Relaxed structures from a DFT study of interstitial Cl in amorphous In-Ga-Zn oxide (In:Ga:Zn = 4:1:1)

They can include metastable forms and reference structures, such as a clean host or a free molecule. Learned potentials proposed many of the starting structures, and made any amorphous part.

A periodic cell (ClGa12In48O102Zn12, charge -1), relaxed in r2SCAN:
175
Lattice="13.1759 0 0 0 13.1759 0 0 0 13.1759" pbc="T T T"
O 1.503 6.802 0.111
O 0.853 9.723 0.07
In 7.945 10.337 0.083
O 3.997 11.424 0.276
O 2.48 1.564 0.392
O 6.215 8.862 0.527
O 9.103 5.809 0.637
In 7.502 7.148 0.617
O 5.037 0.773 0.828
O 1.245 12.462 0.968
O 12.074 5.196 1.104
O 8.88 8.789 1.062
O 6.515 11.493 1.137
O 7.983 1.273 1.242
O 11.707 10.892 1.162
O 9.138 11.826 1.342
Cl 11.608 1.134 1.385
O 0.94 3.416 1.448
In 10.844 8.931 1.444
Ga 0.362 10.923 1.396
O 4.303 3.405 1.545
O 12.631 7.941 1.487
O 3.206 9.303 1.541
In 3.227 12.925 1.571
O 3.761 6.396 1.653
In 6.124 2.281 1.884
In 5.097 10.081 1.908
Ga 2.567 2.725 1.983
In 2.133 7.696 2.002
Zn 7.409 12.753 2.234
Zn 9.135 2.161 2.521
In 12.354 3.464 2.488
Ga 12.351 6.427 2.602
In 9.005 5.278 2.652
O 7.21 6.46 2.674
O 7.589 3.497 2.82
O 10.31 3.621 2.944
O 10.533 6.87 3.041
O 2.929 1.217 3.116
In 4.329 5.061 3.052
O 0.898 10.598 3.138
In 9.951 11.642 3.228
O 4.093 11.669 3.165
O 0.915 6.811 3.273
O 10.856 9.774 3.474
O 6.357 0.798 3.571
O 2.527 3.904 3.566
O 5.689 8.97 3.707
O 9.577 0.715 3.767
O 12.486 5.028 3.971
Ga 6.978 7.615 4.04
O 7.971 11.611 3.969
O 12.496 2.169 4.114
Zn 2.609 10.754 4.123
O 11.62 12.249 4.349
Ga 11.276 0.854 4.552
O 5.286 4.113 4.577
O 8.295 8.783 4.555
In 12.618 10.384 4.577
In 1.465 5.431 4.658
In 10.245 8.16 4.657
In 4.697 13.062 4.679
Zn 10.8 4.353 4.844
O 3.666 6.278 4.802
In 2.479 2.238 4.907
In 7.229 3.574 4.874
O 8.939 4.972 4.917
O 2.543 8.988 4.881
Zn 4.273 8.184 4.979
In 7.931 0.245 5.152
O 12.266 8.347 5.336
In 6.941 10.291 5.28
O 6.662 6.879 5.747
O 1.031 1 5.815
O 4.225 1.61 5.815
O 3.201 11.793 5.82
O 1.455 3.756 6.047
O 6.233 12.279 5.981
O 7.857 2.06 6.093
O 11.027 1.696 6.2
In 12.905 2.584 6.222
O 5.234 9.457 6.298
In 4.858 5.264 6.362
O 0.397 10.718 6.412
O 1.123 6.456 6.482
O 11.804 4.448 6.554
O 10.012 7.217 6.595
In 1.515 8.621 6.591
O 9.205 12.692 6.656
In 8.335 5.793 6.788
In 12.235 6.877 6.819
O 6.729 4.405 6.908
In 1.611 12.612 6.942
O 7.872 9.707 7.298
O 10.39 10.057 7.26
Zn 3.969 10.582 7.276
Ga 4.062 2.034 7.623
Zn 1.818 4.89 7.628
In 6.251 8.14 7.593
O 4.614 6.853 7.653
O 3.769 3.888 7.797
Ga 9.356 8.567 7.759
Zn 12.208 10.104 7.763
Ga 9.051 11.308 7.83
In 10.381 0.829 7.933
Zn 6.058 12.776 7.852
In 7.482 2.802 8.031
O 9.249 4.357 8.092
O 0.055 8.43 8.127
O 2.844 0.832 8.229
O 2.79 9.184 8.234
O 5.76 1.501 8.347
Ga 11.08 4.478 8.251
O 7.973 7.142 8.438
O 12.423 0.955 8.589
O 11.794 6.105 8.681
O 4.643 11.717 8.727
O 1.227 11.794 8.787
O 7.544 11.884 8.948
O 8.89 1.627 9.179
O 1.212 3.823 9.213
O 2.121 6.222 9.213
O 10.271 12.216 9.151
In 3.752 7.554 9.425
O 5.581 8.809 9.526
O 11.292 3.285 9.612
O 9.848 8.486 9.564
In 1.251 9.778 9.654
Zn 6.053 10.74 9.672
O 12.339 10.453 9.802
In 0.191 6.543 9.915
In 12.7 12.524 9.914
In 2.958 12.725 9.922
In 0.035 2.384 9.99
O 7.22 3.642 10.019
In 3.097 4.356 10.037
Ga 8.7 7.157 10.201
Zn 5.765 1.537 10.311
In 9.287 3.664 10.291
In 8.729 12.877 10.446
O 4.507 5.848 10.572
O 1.237 0.705 10.698
O 4.601 3.081 10.784
O 9.591 5.705 10.826
O 2.537 10.871 10.877
O 0.638 8.246 10.972
In 10.862 9.595 10.952
O 4.369 0.409 11.232
In 6.095 4.586 11.445
O 7.088 0.603 11.49
O 12.586 5.603 11.604
O 7.801 7.864 11.607
In 5.836 8.537 11.642
O 6.444 10.709 11.583
O 3.747 8.214 11.703
O 9.488 10.941 11.787
O 12.279 12.73 11.935
O 9.674 0.66 12.078
O 12.832 2.584 12.101
O 2.619 4.428 12.175
Zn 10.992 2.125 12.312
O 9.369 3.177 12.323
O 11.338 8.162 12.413
Ga 8.037 1.847 12.646
In 4.194 2.259 12.645
In 10.757 5.943 12.602
In 5.596 12.439 12.55
In 0.7 0.753 12.738
In 3.672 6.26 12.714
In 2.831 9.92 12.663
O 5.884 6.144 12.79
Ga 0.121 8.053 12.799
O 6.435 2.957 12.866
In 0.672 4.679 12.979
In 10.631 12.239 13.103

A periodic cell (ClGa12In48O102Zn12, charge -1), relaxed in HSE06:
175
Lattice="13.1759 0 0 0 13.1759 0 0 0 13.1759" pbc="T T T"
O 1.495 6.818 0.116
O 0.885 9.7 0.114
In 7.952 10.329 0.1
O 3.997 11.413 0.285
O 2.503 1.567 0.384
O 6.233 8.852 0.515
O 9.126 5.824 0.629
In 7.499 7.128 0.586
O 5.048 0.747 0.84
O 8.902 8.764 1.017
O 1.259 12.48 0.972
O 12.082 5.185 1.1
O 11.733 10.899 1.13
O 6.521 11.474 1.138
O 7.983 1.27 1.246
Cl 11.568 1.138 1.379
O 0.93 3.389 1.43
In 10.85 8.987 1.394
Ga 0.379 10.942 1.394
O 9.152 11.8 1.361
O 12.561 7.908 1.455
O 3.242 9.264 1.529
O 4.315 3.377 1.569
In 3.235 12.924 1.579
O 3.743 6.354 1.653
In 6.133 2.268 1.891
In 5.103 10.07 1.907
Ga 2.564 2.718 1.977
In 2.147 7.676 1.979
Zn 7.402 12.748 2.239
Zn 9.137 2.158 2.541
In 12.345 3.448 2.47
In 8.992 5.272 2.63
Ga 12.348 6.415 2.594
O 7.243 6.489 2.659
O 7.583 3.489 2.828
O 10.307 3.641 2.93
O 2.904 1.219 3.114
In 4.311 5.038 3.059
O 10.547 6.774 3.137
O 0.891 10.617 3.14
O 4.087 11.674 3.167
O 0.907 6.848 3.264
In 9.918 11.62 3.255
O 10.85 9.761 3.44
O 6.345 0.787 3.572
O 2.515 3.91 3.555
O 5.699 8.972 3.704
O 9.556 0.713 3.794
O 12.543 4.992 3.939
Ga 6.996 7.625 4.034
O 7.958 11.613 3.991
O 12.457 2.128 4.075
Zn 2.598 10.769 4.141
O 11.585 12.222 4.343
Ga 11.253 0.823 4.575
O 5.299 4.14 4.583
In 10.245 8.162 4.641
O 8.303 8.798 4.559
In 12.611 10.387 4.564
In 1.474 5.47 4.651
In 4.694 13.058 4.682
Zn 10.798 4.476 4.79
O 3.661 6.271 4.804
In 2.49 2.257 4.902
In 7.233 3.59 4.877
O 8.911 4.986 4.915
O 2.562 9.011 4.922
Zn 4.281 8.181 4.98
In 7.915 0.252 5.168
O 12.242 8.382 5.336
In 6.941 10.29 5.292
O 6.671 6.899 5.74
O 1.047 1.058 5.847
O 4.212 1.605 5.809
O 3.193 11.814 5.829
O 1.454 3.792 6.02
O 6.221 12.281 5.977
O 7.829 2.071 6.089
In 12.889 2.649 6.105
O 11.109 1.612 6.248
O 5.248 9.46 6.304
In 4.862 5.26 6.367
O 0.389 10.761 6.387
O 11.774 4.452 6.517
O 1.105 6.484 6.475
O 10.018 7.233 6.594
In 1.52 8.639 6.603
O 9.184 12.703 6.667
In 8.335 5.806 6.782
In 12.239 6.948 6.84
O 6.737 4.417 6.91
In 1.614 12.646 6.942
O 7.869 9.714 7.299
O 10.381 10.071 7.276
Zn 3.962 10.578 7.272
Ga 4.059 2.039 7.617
Zn 1.807 4.879 7.633
In 6.254 8.139 7.59
O 4.633 6.847 7.651
Zn 12.209 10.169 7.748
O 3.767 3.889 7.781
Ga 9.356 8.579 7.753
Ga 9.022 11.314 7.834
Zn 6.033 12.784 7.851
In 10.397 0.791 7.966
In 7.488 2.816 8.03
O 9.253 4.39 8.093
O 0.053 8.487 8.108
O 2.865 0.826 8.238
Ga 11.085 4.493 8.222
O 2.792 9.162 8.248
O 5.76 1.519 8.345
O 7.975 7.151 8.423
O 12.374 0.902 8.725
O 11.859 6.095 8.661
O 4.625 11.712 8.728
O 1.254 11.789 8.774
O 7.505 11.899 8.945
O 8.898 1.641 9.162
O 1.236 3.794 9.233
O 2.123 6.211 9.216
O 10.194 12.177 9.159
In 3.767 7.528 9.417
O 5.574 8.806 9.518
O 11.3 3.314 9.587
O 9.829 8.489 9.564
In 1.255 9.77 9.646
Zn 6.043 10.741 9.664
O 12.349 10.475 9.812
In 0.209 6.523 9.944
In 2.966 12.713 9.924
In 0.024 2.384 9.995
O 7.235 3.668 10.014
In 12.792 12.51 9.994
In 3.091 4.355 10.061
Ga 8.698 7.144 10.187
Zn 5.747 1.529 10.307
In 9.302 3.684 10.279
In 8.7 12.902 10.426
O 4.51 5.838 10.573
O 1.261 0.696 10.72
O 4.586 3.076 10.81
O 9.62 5.717 10.825
In 10.85 9.613 10.918
O 2.503 10.871 10.893
O 0.656 8.241 10.961
O 4.377 0.386 11.237
In 6.091 4.564 11.446
O 7.077 0.596 11.488
O 12.599 5.608 11.623
O 7.745 7.791 11.579
In 5.84 8.574 11.631
O 6.444 10.708 11.585
O 3.772 8.209 11.715
O 9.496 10.906 11.822
O 12.292 12.739 11.98
O 9.654 0.62 12.075
O 12.818 2.557 12.086
O 2.603 4.48 12.175
Zn 10.977 2.086 12.307
O 9.353 3.139 12.284
O 11.356 8.185 12.367
Ga 8.029 1.829 12.644
In 10.775 5.98 12.6
In 5.593 12.42 12.558
In 4.23 2.221 12.66
In 3.701 6.257 12.717
In 2.841 9.91 12.664
In 0.711 0.775 12.751
O 5.881 6.067 12.83
Ga 0.12 8.064 12.79
O 6.423 2.928 12.865
In 0.683 4.708 13.006
In 10.623 12.229 13.102
